Relaxed surfaces of Ni3CuO (Pm-3m)

Miller indices refer to the conventional cell with roughly a = 3.9 Å. A slab's termination, or an adsorbate's site, needn't be the most stable one. Unless it was free, the lattice is the bulk crystal's, which may come from another functional.

A (310) slab with O added as an adsorbate (Cu16Ni48O17, net moment 0.3 μB), relaxed in r2SCAN with the first 40 atoms held:
81
Lattice="7.4882 0 0 -0.31 11.9092 0 0 0 22.9627" pbc="T T F"
O 1.866 5.922 5.776
O 5.61 5.923 5.777
Cu 3.754 0.137 6.072
Cu 0.011 0.152 6.066
Ni -0.005 5.803 6.053
Ni 3.738 5.802 6.056
Ni 1.877 1.812 6.391
Ni 5.605 1.815 6.39
Ni 1.758 7.545 6.668
Ni 5.502 7.549 6.658
O 1.635 9.416 6.948
O 5.379 9.419 6.952
Ni -0.236 9.478 7.04
Ni 3.509 9.482 7.039
Cu -0.025 3.419 7.076
Cu 3.719 3.424 7.08
Ni 1.835 5.2 7.48
Ni 5.579 5.201 7.48
Ni 1.579 11.222 7.507
Ni 5.331 11.225 7.51
O 1.861 1.103 8.212
O 5.615 1.107 8.202
Ni -0.004 1.156 8.235
Ni 3.74 1.158 8.236
Cu -0.128 7.072 8.263
Cu 3.621 7.074 8.264
Ni 1.833 2.93 8.761
Ni 5.577 2.93 8.761
Ni 1.678 8.884 8.761
Ni 5.422 8.884 8.761
Ni -0.077 4.706 9.349
O 1.795 4.706 9.349
Ni 3.667 4.706 9.349
O 5.539 4.706 9.349
Cu -0.232 10.661 9.349
Cu 3.512 10.661 9.349
Ni 1.911 0.529 9.937
Ni 5.655 0.529 9.937
Ni 1.756 6.483 9.937
Ni 5.5 6.483 9.937
Cu -0.004 2.328 10.55
Ni 3.58 8.249 10.527
Ni -0.163 8.26 10.526
O 1.714 8.283 10.522
O 5.454 8.274 10.52
Cu 3.725 2.339 10.551
Ni 5.575 4.087 11.148
Ni 1.666 10.072 11.134
Ni 5.403 10.081 11.08
Ni 1.822 4.087 11.155
Cu -0.076 5.864 11.679
Cu 3.667 5.856 11.675
Ni -0.24 11.843 11.711
O 1.623 11.863 11.688
Ni 3.486 11.85 11.707
O 5.356 11.9 11.674
Ni 5.487 7.642 12.321
Ni 1.733 7.666 12.316
Ni 1.894 1.75 12.373
Ni 5.619 1.76 12.37
Cu -0.206 9.481 12.721
Cu 3.589 9.459 12.718
Ni -0.003 3.422 12.906
Ni 3.734 3.487 12.904
O 5.605 3.546 12.936
O 1.869 3.554 12.947
Ni 5.587 5.341 13.378
Ni 1.824 5.368 13.373
Ni 5.374 11.137 13.458
Ni 7.41 0.993 13.817
Ni 1.615 11.489 13.815
Cu 3.869 1.126 13.939
Ni -0.074 7.177 13.913
Ni 3.666 7.154 13.885
O 5.543 7.022 14.183
O 1.789 7.088 14.159
Ni 1.689 9.086 14.269
Ni 5.444 8.95 14.369
Ni 3.667 10.549 14.859
Cu 7.179 10.565 14.853
O 2.932 0.041 15.225

A (310) slab with O added as an adsorbate (Cu16Ni48O17, net moment 1.1 μB), relaxed in r2SCAN with the first 40 atoms held:
81
Lattice="7.4882 0 0 -0.31 11.9092 0 0 0 22.9627" pbc="T T F"
O 1.866 5.922 5.776
O 5.61 5.923 5.777
Cu 3.754 0.137 6.072
Cu 0.011 0.152 6.066
Ni -0.005 5.803 6.053
Ni 3.738 5.802 6.056
Ni 1.877 1.812 6.391
Ni 5.605 1.815 6.39
Ni 1.758 7.545 6.668
Ni 5.502 7.549 6.658
O 1.635 9.416 6.948
O 5.379 9.419 6.952
Ni -0.236 9.478 7.04
Ni 3.509 9.482 7.039
Cu -0.025 3.419 7.076
Cu 3.719 3.424 7.08
Ni 1.835 5.2 7.48
Ni 5.579 5.201 7.48
Ni 1.579 11.222 7.507
Ni 5.331 11.225 7.51
O 1.861 1.103 8.212
O 5.615 1.107 8.202
Ni -0.004 1.156 8.235
Ni 3.74 1.158 8.236
Cu -0.128 7.072 8.263
Cu 3.621 7.074 8.264
Ni 1.833 2.93 8.761
Ni 5.577 2.93 8.761
Ni 1.678 8.884 8.761
Ni 5.422 8.884 8.761
Ni -0.077 4.706 9.349
O 1.795 4.706 9.349
Ni 3.667 4.706 9.349
O 5.539 4.706 9.349
Cu -0.232 10.661 9.349
Cu 3.512 10.661 9.349
Ni 1.911 0.529 9.937
Ni 5.655 0.529 9.937
Ni 1.756 6.483 9.937
Ni 5.5 6.483 9.937
Ni -0.172 8.263 10.54
O 1.701 8.278 10.523
Ni 3.571 8.251 10.541
O 5.446 8.279 10.524
Cu -0.006 2.338 10.551
Cu 3.723 2.343 10.552
Ni 1.642 10.08 11.098
Ni 5.394 10.075 11.122
Ni 1.821 4.083 11.153
Ni 5.566 4.1 11.151
Cu -0.085 5.872 11.676
Cu 3.657 5.863 11.672
Ni 3.489 11.85 11.658
Ni -0.258 11.859 11.68
O 1.614 11.885 11.723
O 5.355 11.895 11.673
Ni 5.631 1.785 12.342
Ni 1.709 7.683 12.321
Ni 5.473 7.66 12.325
Ni 1.894 1.771 12.396
Cu 3.509 9.516 12.725
Cu -0.204 9.51 12.753
Ni -0.016 3.455 12.908
Ni 3.726 3.504 12.915
O 5.594 3.579 12.945
O 1.861 3.573 12.952
Ni 1.81 5.383 13.366
Ni 5.568 5.374 13.391
Ni 5.334 11.26 13.543
Ni 1.61 11.328 13.56
Ni 7.41 1.041 13.774
Cu 3.83 1.054 13.836
Ni 3.643 7.205 13.836
Ni -0.119 7.192 13.888
O 1.754 7.114 14.134
O 5.502 7.087 14.167
Ni 5.359 9.072 14.287
Ni 1.66 9.005 14.416
Ni 3.49 10.669 14.879
Cu 7.142 10.658 14.919
O 1.622 10.631 15.282

A (310) slab with C added as an adsorbate (CCu16Ni48O16, net moment 3.8 μB), relaxed in r2SCAN with the first 40 atoms held:
81
Lattice="7.4882 0 0 -0.31 11.9092 0 0 0 22.9627" pbc="T T F"
O 1.866 5.922 5.776
O 5.61 5.923 5.777
Cu 3.754 0.137 6.072
Cu 0.011 0.152 6.066
Ni -0.005 5.803 6.053
Ni 3.738 5.802 6.056
Ni 1.877 1.812 6.391
Ni 5.605 1.815 6.39
Ni 1.758 7.545 6.668
Ni 5.502 7.549 6.658
O 1.635 9.416 6.948
O 5.379 9.419 6.952
Ni -0.236 9.478 7.04
Ni 3.509 9.482 7.039
Cu -0.025 3.419 7.076
Cu 3.719 3.424 7.08
Ni 1.835 5.2 7.48
Ni 5.579 5.201 7.48
Ni 1.579 11.222 7.507
Ni 5.331 11.225 7.51
O 1.861 1.103 8.212
O 5.615 1.107 8.202
Ni -0.004 1.156 8.235
Ni 3.74 1.158 8.236
Cu -0.128 7.072 8.263
Cu 3.621 7.074 8.264
Ni 1.833 2.93 8.761
Ni 5.577 2.93 8.761
Ni 1.678 8.884 8.761
Ni 5.422 8.884 8.761
Ni -0.077 4.706 9.349
O 1.795 4.706 9.349
Ni 3.667 4.706 9.349
O 5.539 4.706 9.349
Cu -0.232 10.661 9.349
Cu 3.512 10.661 9.349
Ni 1.911 0.529 9.937
Ni 5.655 0.529 9.937
Ni 1.756 6.483 9.937
Ni 5.5 6.483 9.937
Cu 0.011 2.327 10.537
Cu 3.717 2.334 10.546
Ni 3.575 8.249 10.53
Ni -0.165 8.256 10.526
O 1.707 8.289 10.528
O 5.452 8.277 10.526
Ni 1.827 4.05 11.143
Ni 5.568 4.114 11.143
Ni 1.654 10.079 11.135
Ni 5.414 10.075 11.108
Cu -0.083 5.864 11.678
Cu 3.651 5.857 11.676
Ni 3.483 11.833 11.718
Ni -0.226 11.851 11.744
O 1.629 11.859 11.671
O 5.368 11.889 11.655
Ni 5.642 1.801 12.235
Ni 1.712 7.661 12.314
Ni 5.46 7.659 12.334
Ni 1.91 1.672 12.511
Cu -0.196 9.44 12.733
Cu 3.549 9.455 12.713
Ni -0.007 3.427 12.902
O 1.87 3.523 12.928
Ni 3.731 3.469 12.911
O 5.6 3.565 12.921
Ni 1.807 5.318 13.372
Ni 5.557 5.358 13.39
Ni 5.393 11.244 13.52
Ni 7.3 1.087 13.843
Cu 4.03 1.107 13.89
Ni -0.117 7.161 13.903
Ni 3.634 7.177 13.873
O 1.753 7.029 14.113
O 5.501 7.063 14.177
Ni 5.406 9.063 14.332
Ni 1.693 8.964 14.43
Ni 1.903 0.424 14.619
Ni 3.52 10.642 14.775
Cu -0.189 10.664 14.8
C 1.745 10.636 14.911

A (310) slab with C added as an adsorbate (CCu16Ni48O16, net moment 3.9 μB), relaxed in r2SCAN with the first 40 atoms held:
81
Lattice="7.4882 0 0 -0.31 11.9092 0 0 0 22.9627" pbc="T T F"
O 1.866 5.922 5.776
O 5.61 5.923 5.777
Cu 3.754 0.137 6.072
Cu 0.011 0.152 6.066
Ni -0.005 5.803 6.053
Ni 3.738 5.802 6.056
Ni 1.877 1.812 6.391
Ni 5.605 1.815 6.39
Ni 1.758 7.545 6.668
Ni 5.502 7.549 6.658
O 1.635 9.416 6.948
O 5.379 9.419 6.952
Ni -0.236 9.478 7.04
Ni 3.509 9.482 7.039
Cu -0.025 3.419 7.076
Cu 3.719 3.424 7.08
Ni 1.835 5.2 7.48
Ni 5.579 5.201 7.48
Ni 1.579 11.222 7.507
Ni 5.331 11.225 7.51
O 1.861 1.103 8.212
O 5.615 1.107 8.202
Ni -0.004 1.156 8.235
Ni 3.74 1.158 8.236
Cu -0.128 7.072 8.263
Cu 3.621 7.074 8.264
Ni 1.833 2.93 8.761
Ni 5.577 2.93 8.761
Ni 1.678 8.884 8.761
Ni 5.422 8.884 8.761
Ni -0.077 4.706 9.349
O 1.795 4.706 9.349
Ni 3.667 4.706 9.349
O 5.539 4.706 9.349
Cu -0.232 10.661 9.349
Cu 3.512 10.661 9.349
Ni 1.911 0.529 9.937
Ni 5.655 0.529 9.937
Ni 1.756 6.483 9.937
Ni 5.5 6.483 9.937
Cu -0.027 2.335 10.546
Cu 3.752 2.332 10.537
Ni -0.17 8.255 10.529
O 1.709 8.278 10.525
Ni 3.578 8.253 10.53
O 5.448 8.289 10.528
Ni 1.818 4.116 11.143
Ni 5.572 4.051 11.148
Ni 1.657 10.077 11.106
Ni 5.419 10.08 11.138
Cu -0.088 5.861 11.672
Cu 3.652 5.866 11.676
Ni 3.509 11.832 11.717
Ni -0.267 11.861 11.735
O 1.637 11.887 11.654
O 5.356 11.864 11.673
Ni 1.888 1.804 12.232
Ni 1.71 7.664 12.336
Ni 5.463 7.664 12.315
Ni 5.636 1.671 12.51
Cu 3.55 9.442 12.719
Cu -0.195 9.453 12.733
Ni -0.02 3.44 12.916
Ni 3.725 3.463 12.897
O 5.604 3.514 12.933
O 1.853 3.576 12.922
Ni 5.551 5.325 13.339
Ni 1.8 5.361 13.399
Ni 1.602 11.245 13.513
Ni 0.286 1.082 13.847
Cu 3.539 1.111 13.888
Ni -0.113 7.18 13.879
Ni 3.622 7.159 13.897
O 5.501 7.031 14.116
O 1.751 7.067 14.173
Ni 1.667 9.07 14.34
Ni 5.387 8.966 14.433
Ni 5.688 0.428 14.61
Ni 3.494 10.647 14.763
Cu 7.204 10.678 14.81
C 5.266 10.635 14.912

A (310) slab with O2H added as an adsorbate (Cu16HNi48O18, net moment 1.3 μB), relaxed in r2SCAN with the first 40 atoms held:
83
Lattice="7.4882 0 0 -0.31 11.9092 0 0 0 22.9627" pbc="T T F"
O 1.866 5.922 5.776
O 5.61 5.923 5.777
Cu 3.754 0.137 6.072
Cu 0.011 0.152 6.066
Ni -0.005 5.803 6.053
Ni 3.738 5.802 6.056
Ni 1.877 1.812 6.391
Ni 5.605 1.815 6.39
Ni 1.758 7.545 6.668
Ni 5.502 7.549 6.658
O 1.635 9.416 6.948
O 5.379 9.419 6.952
Ni -0.236 9.478 7.04
Ni 3.509 9.482 7.039
Cu -0.025 3.419 7.076
Cu 3.719 3.424 7.08
Ni 1.835 5.2 7.48
Ni 5.579 5.201 7.48
Ni 1.579 11.222 7.507
Ni 5.331 11.225 7.51
O 1.861 1.103 8.212
O 5.615 1.107 8.202
Ni -0.004 1.156 8.235
Ni 3.74 1.158 8.236
Cu -0.128 7.072 8.263
Cu 3.621 7.074 8.264
Ni 1.833 2.93 8.761
Ni 5.577 2.93 8.761
Ni 1.678 8.884 8.761
Ni 5.422 8.884 8.761
Ni -0.077 4.706 9.349
O 1.795 4.706 9.349
Ni 3.667 4.706 9.349
O 5.539 4.706 9.349
Cu -0.232 10.661 9.349
Cu 3.512 10.661 9.349
Ni 1.911 0.529 9.937
Ni 5.655 0.529 9.937
Ni 1.756 6.483 9.937
Ni 5.5 6.483 9.937
Ni 3.571 8.241 10.537
O 1.699 8.282 10.542
O 5.44 8.283 10.524
Cu -0.025 2.334 10.551
Cu 3.718 2.335 10.552
Ni -0.171 8.255 10.559
Ni 1.795 4.096 11.149
Ni 5.552 4.063 11.142
Ni 1.621 10.067 11.114
Ni 5.389 10.067 11.128
Cu -0.136 5.874 11.674
Cu 3.613 5.878 11.676
Ni 3.478 11.832 11.663
Ni -0.272 11.857 11.682
O 1.602 11.857 11.654
O 5.339 11.894 11.68
Ni 5.425 7.618 12.307
Ni 5.603 1.733 12.423
Ni 1.885 1.81 12.379
Ni 1.657 7.758 12.39
Cu 3.485 9.472 12.713
Cu -0.208 9.528 12.817
Ni -0.053 3.477 12.882
O 5.561 3.54 12.935
Ni 3.69 3.551 12.863
O 1.813 3.658 12.961
Ni 5.465 5.333 13.4
Ni 1.709 5.438 13.369
Ni 5.411 11.244 13.533
Ni 1.688 11.014 13.624
Ni 0.009 0.938 13.877
Cu 3.802 0.926 13.928
Ni 3.489 7.205 13.897
Ni 7.219 7.188 13.877
O 5.366 7.038 14.149
O 1.859 0.955 14.178
O 1.611 7.105 14.173
Ni 5.341 9.011 14.261
Ni 1.663 9.028 14.739
Ni 3.651 10.463 14.878
Cu 7.001 10.526 15.11
O 0.77 9.661 16.281
H 1.3 10.276 16.798

A (310) slab with O2H added as an adsorbate (Cu16HNi48O18, net moment 1.2 μB), relaxed in r2SCAN with the first 40 atoms held:
83
Lattice="7.4882 0 0 -0.31 11.9092 0 0 0 22.9627" pbc="T T F"
O 1.866 5.922 5.776
O 5.61 5.923 5.777
Cu 3.754 0.137 6.072
Cu 0.011 0.152 6.066
Ni -0.005 5.803 6.053
Ni 3.738 5.802 6.056
Ni 1.877 1.812 6.391
Ni 5.605 1.815 6.39
Ni 1.758 7.545 6.668
Ni 5.502 7.549 6.658
O 1.635 9.416 6.948
O 5.379 9.419 6.952
Ni -0.236 9.478 7.04
Ni 3.509 9.482 7.039
Cu -0.025 3.419 7.076
Cu 3.719 3.424 7.08
Ni 1.835 5.2 7.48
Ni 5.579 5.201 7.48
Ni 1.579 11.222 7.507
Ni 5.331 11.225 7.51
O 1.861 1.103 8.212
O 5.615 1.107 8.202
Ni -0.004 1.156 8.235
Ni 3.74 1.158 8.236
Cu -0.128 7.072 8.263
Cu 3.621 7.074 8.264
Ni 1.833 2.93 8.761
Ni 5.577 2.93 8.761
Ni 1.678 8.884 8.761
Ni 5.422 8.884 8.761
Ni -0.077 4.706 9.349
O 1.795 4.706 9.349
Ni 3.667 4.706 9.349
O 5.539 4.706 9.349
Cu -0.232 10.661 9.349
Cu 3.512 10.661 9.349
Ni 1.911 0.529 9.937
Ni 5.655 0.529 9.937
Ni 1.756 6.483 9.937
Ni 5.5 6.483 9.937
Cu 3.732 2.337 10.548
Ni -0.168 8.258 10.527
O 1.705 8.276 10.532
O 5.448 8.285 10.528
Cu -0.011 2.327 10.555
Ni 3.574 8.252 10.566
Ni 1.669 10.077 11.096
Ni 5.358 10.071 11.14
Ni 1.821 4.071 11.159
Ni 5.577 4.064 11.157
Cu 3.674 5.85 11.652
Cu -0.092 5.865 11.662
Ni -0.257 11.859 11.659
O 1.625 11.906 11.664
Ni 3.485 11.885 11.715
O 5.341 11.891 11.685
Ni 5.479 7.632 12.316
Ni 1.713 7.685 12.338
Ni 1.911 1.747 12.402
Ni 5.632 1.723 12.451
Cu -0.201 9.496 12.715
Ni -0.008 3.418 12.897
Ni 3.738 3.489 12.877
Cu 3.488 9.585 12.869
O 1.867 3.53 12.961
O 5.61 3.53 12.96
Ni 1.811 5.385 13.284
Ni 5.575 5.343 13.362
Ni 1.59 11.17 13.435
Ni 5.388 11.203 13.551
Ni 0.015 0.893 13.823
Ni 3.628 7.213 13.799
Ni -0.122 7.171 13.887
Cu 3.779 0.925 13.995
O 5.484 7.052 14.15
O 1.752 7.092 14.154
Ni 5.429 9.045 14.258
Ni 1.578 9.021 14.427
Cu -0.246 10.56 14.917
Ni 2.084 11.056 15.588
H 4.581 11.16 15.787
O 3.534 0.683 15.948
O 3.881 11.362 16.47

A (310) slab with O2H added as an adsorbate (Cu16HNi48O18, net moment 1.7 μB), relaxed in r2SCAN with the first 40 atoms held:
83
Lattice="7.4882 0 0 -0.31 11.9092 0 0 0 22.9627" pbc="T T F"
O 1.866 5.922 5.776
O 5.61 5.923 5.777
Cu 3.754 0.137 6.072
Cu 0.011 0.152 6.066
Ni -0.005 5.803 6.053
Ni 3.738 5.802 6.056
Ni 1.877 1.812 6.391
Ni 5.605 1.815 6.39
Ni 1.758 7.545 6.668
Ni 5.502 7.549 6.658
O 1.635 9.416 6.948
O 5.379 9.419 6.952
Ni -0.236 9.478 7.04
Ni 3.509 9.482 7.039
Cu -0.025 3.419 7.076
Cu 3.719 3.424 7.08
Ni 1.835 5.2 7.48
Ni 5.579 5.201 7.48
Ni 1.579 11.222 7.507
Ni 5.331 11.225 7.51
O 1.861 1.103 8.212
O 5.615 1.107 8.202
Ni -0.004 1.156 8.235
Ni 3.74 1.158 8.236
Cu -0.128 7.072 8.263
Cu 3.621 7.074 8.264
Ni 1.833 2.93 8.761
Ni 5.577 2.93 8.761
Ni 1.678 8.884 8.761
Ni 5.422 8.884 8.761
Ni -0.077 4.706 9.349
O 1.795 4.706 9.349
Ni 3.667 4.706 9.349
O 5.539 4.706 9.349
Cu -0.232 10.661 9.349
Cu 3.512 10.661 9.349
Ni 1.911 0.529 9.937
Ni 5.655 0.529 9.937
Ni 1.756 6.483 9.937
Ni 5.5 6.483 9.937
Cu -0.01 2.32 10.546
Cu 3.695 2.348 10.53
Ni -0.148 8.253 10.492
O 1.727 8.295 10.526
Ni 3.591 8.254 10.533
O 5.466 8.276 10.518
Ni 1.8 4.06 11.142
Ni 5.564 4.115 11.132
Ni 5.398 10.073 11.101
Ni 1.715 10.084 11.167
Cu -0.075 5.866 11.676
Cu 3.654 5.871 11.674
O 1.598 11.877 11.668
Ni 3.467 11.906 11.731
O 5.354 11.861 11.698
Ni -0.257 11.855 11.758
Ni 5.569 1.801 12.244
Ni 1.755 7.632 12.317
Ni 5.496 7.633 12.312
Ni 1.869 1.68 12.608
Cu -0.163 9.422 12.625
Ni 3.698 3.558 12.839
Cu 3.637 9.419 12.807
Ni -0.043 3.455 12.881
O 1.835 3.568 12.937
O 5.566 3.581 12.911
Ni 1.818 5.341 13.42
Ni 5.577 5.36 13.398
Ni 5.12 11.289 13.616
Ni 7.206 1.147 13.804
Ni 2.303 11.15 13.809
Ni -0.062 7.129 13.901
Ni 3.683 7.154 13.896
Cu 3.964 1.295 14.016
O 1.811 7.04 14.186
O 5.553 7.061 14.186
Ni 1.623 9.024 14.258
Ni 5.612 9.046 14.257
Cu -0.082 10.839 14.5
Ni 1.696 0.896 15.061
H 3.832 3.237 15.707
O 3.894 2.273 15.816
O 2.505 1.954 16.24

A (310) slab with O2H added as an adsorbate (Cu16HNi48O18, net moment 1.9 μB), relaxed in r2SCAN with the first 40 atoms held:
83
Lattice="7.4882 0 0 -0.31 11.9092 0 0 0 22.9627" pbc="T T F"
Ni 1.777 0.948 5.605
Cu 0.033 10.867 5.966
Ni 1.674 9 6.218
Ni 5.62 9.035 6.19
O 1.824 7.011 6.269
O 5.57 7.034 6.264
Ni -0.048 7.111 6.549
Ni 3.699 7.137 6.542
Ni 2.543 11.088 6.473
Cu 3.97 1.286 6.553
Ni 7.219 1.156 6.685
Ni 5.171 11.275 6.836
Ni 1.837 5.318 7.04
Ni 5.59 5.337 7.062
Ni -0.017 3.448 7.591
Ni 3.72 3.511 7.592
O 1.858 3.562 7.57
O 5.589 3.562 7.567
Cu 3.659 9.375 7.675
Cu -0.148 9.407 7.799
Ni 1.886 1.664 7.941
Ni 1.768 7.605 8.141
Ni 5.507 7.614 8.138
Ni 5.603 1.776 8.247
Cu -0.077 5.859 8.761
Cu 3.667 5.859 8.761
Ni -0.232 11.814 8.761
O 1.64 11.814 8.761
Ni 3.512 11.814 8.761
O 5.384 11.814 8.761
Ni 1.833 4.082 9.349
Ni 5.577 4.082 9.349
Ni 1.678 10.037 9.349
Ni 5.422 10.037 9.349
Cu 0 2.305 9.937
Cu 3.744 2.305 9.937
Ni -0.155 8.26 9.937
O 1.717 8.26 9.937
Ni 3.589 8.26 9.937
O 5.461 8.26 9.937
Ni 1.921 0.516 10.478
Ni 5.668 0.475 10.509
Ni 1.778 6.466 10.513
Ni 5.513 6.461 10.52
Ni -0.041 4.696 11.141
O 1.834 4.677 11.12
O 5.576 4.669 11.127
Cu -0.222 10.626 11.123
Cu 3.515 10.627 11.121
Ni 3.704 4.688 11.191
Ni 1.891 2.881 11.685
Ni 5.585 2.889 11.712
Ni 1.672 8.877 11.732
Ni 5.416 8.892 11.726
Ni 0.019 1.116 12.189
Ni 3.762 1.124 12.22
O 5.628 1.073 12.227
Cu -0.103 7.055 12.193
Cu 3.634 7.08 12.188
O 1.886 1.054 12.259
Ni 1.614 11.166 12.925
Ni 1.857 5.203 12.964
Ni 5.63 5.171 12.989
Ni 5.331 11.194 12.959
Cu 0.018 3.381 13.345
Ni -0.224 9.443 13.438
Cu 3.757 3.385 13.496
O 1.648 9.387 13.543
Ni 3.52 9.436 13.455
O 5.39 9.39 13.537
Ni 1.774 7.513 13.818
Ni 5.542 7.528 13.8
Ni 1.897 1.673 14.038
Ni 5.708 1.715 14.046
Cu 0.033 0.031 14.343
Cu 3.797 0.062 14.374
Ni 0.037 5.777 14.411
Ni 3.797 5.857 14.373
O 1.912 5.868 14.701
O 5.662 5.906 14.688
O 3.149 3.343 15.567
O 2.158 2.203 15.689
H 2.541 4.092 15.697

A (310) slab with CH3 added as an adsorbate (CCu16H3Ni48O16, net moment 0.4 μB), relaxed in r2SCAN with the first 40 atoms held:
84
Lattice="7.4882 0 0 -0.31 11.9092 0 0 0 22.9627" pbc="T T F"
O 1.866 5.922 5.776
O 5.61 5.923 5.777
Cu 3.754 0.137 6.072
Cu 0.011 0.152 6.066
Ni -0.005 5.803 6.053
Ni 3.738 5.802 6.056
Ni 1.877 1.812 6.391
Ni 5.605 1.815 6.39
Ni 1.758 7.545 6.668
Ni 5.502 7.549 6.658
O 1.635 9.416 6.948
O 5.379 9.419 6.952
Ni -0.236 9.478 7.04
Ni 3.509 9.482 7.039
Cu -0.025 3.419 7.076
Cu 3.719 3.424 7.08
Ni 1.835 5.2 7.48
Ni 5.579 5.201 7.48
Ni 1.579 11.222 7.507
Ni 5.331 11.225 7.51
O 1.861 1.103 8.212
O 5.615 1.107 8.202
Ni -0.004 1.156 8.235
Ni 3.74 1.158 8.236
Cu -0.128 7.072 8.263
Cu 3.621 7.074 8.264
Ni 1.833 2.93 8.761
Ni 5.577 2.93 8.761
Ni 1.678 8.884 8.761
Ni 5.422 8.884 8.761
Ni -0.077 4.706 9.349
O 1.795 4.706 9.349
Ni 3.667 4.706 9.349
O 5.539 4.706 9.349
Cu -0.232 10.661 9.349
Cu 3.512 10.661 9.349
Ni 1.911 0.529 9.937
Ni 5.655 0.529 9.937
Ni 1.756 6.483 9.937
Ni 5.5 6.483 9.937
Cu 0.003 2.337 10.547
Ni 3.577 8.245 10.511
Ni -0.164 8.26 10.527
O 1.71 8.286 10.516
O 5.452 8.269 10.519
Cu 3.715 2.34 10.554
Ni 1.651 10.073 11.145
Ni 5.413 10.083 11.07
Ni 1.82 4.096 11.154
Ni 5.566 4.108 11.15
Cu -0.082 5.871 11.684
Cu 3.661 5.863 11.679
Ni 3.486 11.834 11.665
Ni -0.243 11.861 11.694
O 5.363 11.897 11.663
O 1.621 11.863 11.765
Ni 5.634 1.798 12.307
Ni 1.736 7.641 12.3
Ni 5.472 7.663 12.327
Ni 1.89 1.772 12.393
Cu -0.248 9.501 12.717
Cu 3.606 9.461 12.669
Ni -0.014 3.45 12.912
Ni 3.725 3.501 12.918
O 1.86 3.571 12.945
O 5.594 3.582 12.942
Ni 1.815 5.373 13.395
Ni 5.574 5.375 13.385
Ni 5.347 11.195 13.466
Ni 1.587 11.484 13.748
Cu 3.878 1.084 13.802
Ni 7.377 1.057 13.772
Ni -0.083 7.222 13.895
Ni 3.648 7.176 13.886
O 1.776 7.09 14.171
O 5.527 7.073 14.179
Ni 1.698 9.106 14.16
Ni 5.383 9.015 14.368
Ni 3.532 10.663 14.744
Cu 7.153 10.611 14.852
C 1.729 11.381 15.718
H 2.046 0.511 16.056
H 2.629 10.907 16.244
H 0.935 10.881 16.326

A (310) slab with CH3 added as an adsorbate (CCu16H3Ni48O16, net moment 0.5 μB), relaxed in r2SCAN with the first 40 atoms held:
84
Lattice="7.4882 0 0 -0.31 11.9092 0 0 0 22.9627" pbc="T T F"
O 1.866 5.922 5.776
O 5.61 5.923 5.777
Cu 3.754 0.137 6.072
Cu 0.011 0.152 6.066
Ni -0.005 5.803 6.053
Ni 3.738 5.802 6.056
Ni 1.877 1.812 6.391
Ni 5.605 1.815 6.39
Ni 1.758 7.545 6.668
Ni 5.502 7.549 6.658
O 1.635 9.416 6.948
O 5.379 9.419 6.952
Ni -0.236 9.478 7.04
Ni 3.509 9.482 7.039
Cu -0.025 3.419 7.076
Cu 3.719 3.424 7.08
Ni 1.835 5.2 7.48
Ni 5.579 5.201 7.48
Ni 1.579 11.222 7.507
Ni 5.331 11.225 7.51
O 1.861 1.103 8.212
O 5.615 1.107 8.202
Ni -0.004 1.156 8.235
Ni 3.74 1.158 8.236
Cu -0.128 7.072 8.263
Cu 3.621 7.074 8.264
Ni 1.833 2.93 8.761
Ni 5.577 2.93 8.761
Ni 1.678 8.884 8.761
Ni 5.422 8.884 8.761
Ni -0.077 4.706 9.349
O 1.795 4.706 9.349
Ni 3.667 4.706 9.349
O 5.539 4.706 9.349
Cu -0.232 10.661 9.349
Cu 3.512 10.661 9.349
Ni 1.911 0.529 9.937
Ni 5.655 0.529 9.937
Ni 1.756 6.483 9.937
Ni 5.5 6.483 9.937
Cu 0.003 2.331 10.548
Ni 3.578 8.246 10.514
Ni -0.164 8.258 10.53
O 1.708 8.285 10.523
O 5.455 8.272 10.519
Cu 3.729 2.332 10.552
Ni 5.573 4.092 11.148
Ni 1.643 10.078 11.147
Ni 5.416 10.081 11.072
Ni 1.825 4.088 11.154
Cu -0.081 5.868 11.684
Cu 3.659 5.856 11.673
Ni 3.476 11.829 11.672
Ni -0.255 11.858 11.698
O 1.611 11.875 11.716
O 5.359 11.895 11.667
Ni 5.671 1.763 12.339
Ni 5.47 7.642 12.319
Ni 1.717 7.675 12.317
Ni 1.913 1.749 12.39
Cu -0.227 9.492 12.729
Cu 3.587 9.454 12.667
Ni 0.002 3.446 12.913
Ni 3.739 3.469 12.91
O 5.608 3.546 12.932
O 1.876 3.553 12.945
Ni 5.567 5.344 13.378
Ni 1.815 5.371 13.375
Ni 5.353 11.176 13.459
Cu 3.899 1.035 13.837
Ni 7.434 1.061 13.855
Ni -0.095 7.209 13.91
Ni 3.638 7.168 13.869
Ni 1.577 11.543 13.881
O 1.766 7.097 14.148
O 5.514 7.041 14.173
Ni 1.718 9.149 14.256
Ni 5.399 8.981 14.351
Ni 3.564 10.596 14.746
Cu 7.151 10.52 14.879
C 1.056 0.406 15.542
H 0.39 1.335 15.542
H 1.987 0.789 15.972
H 0.302 11.701 16.356
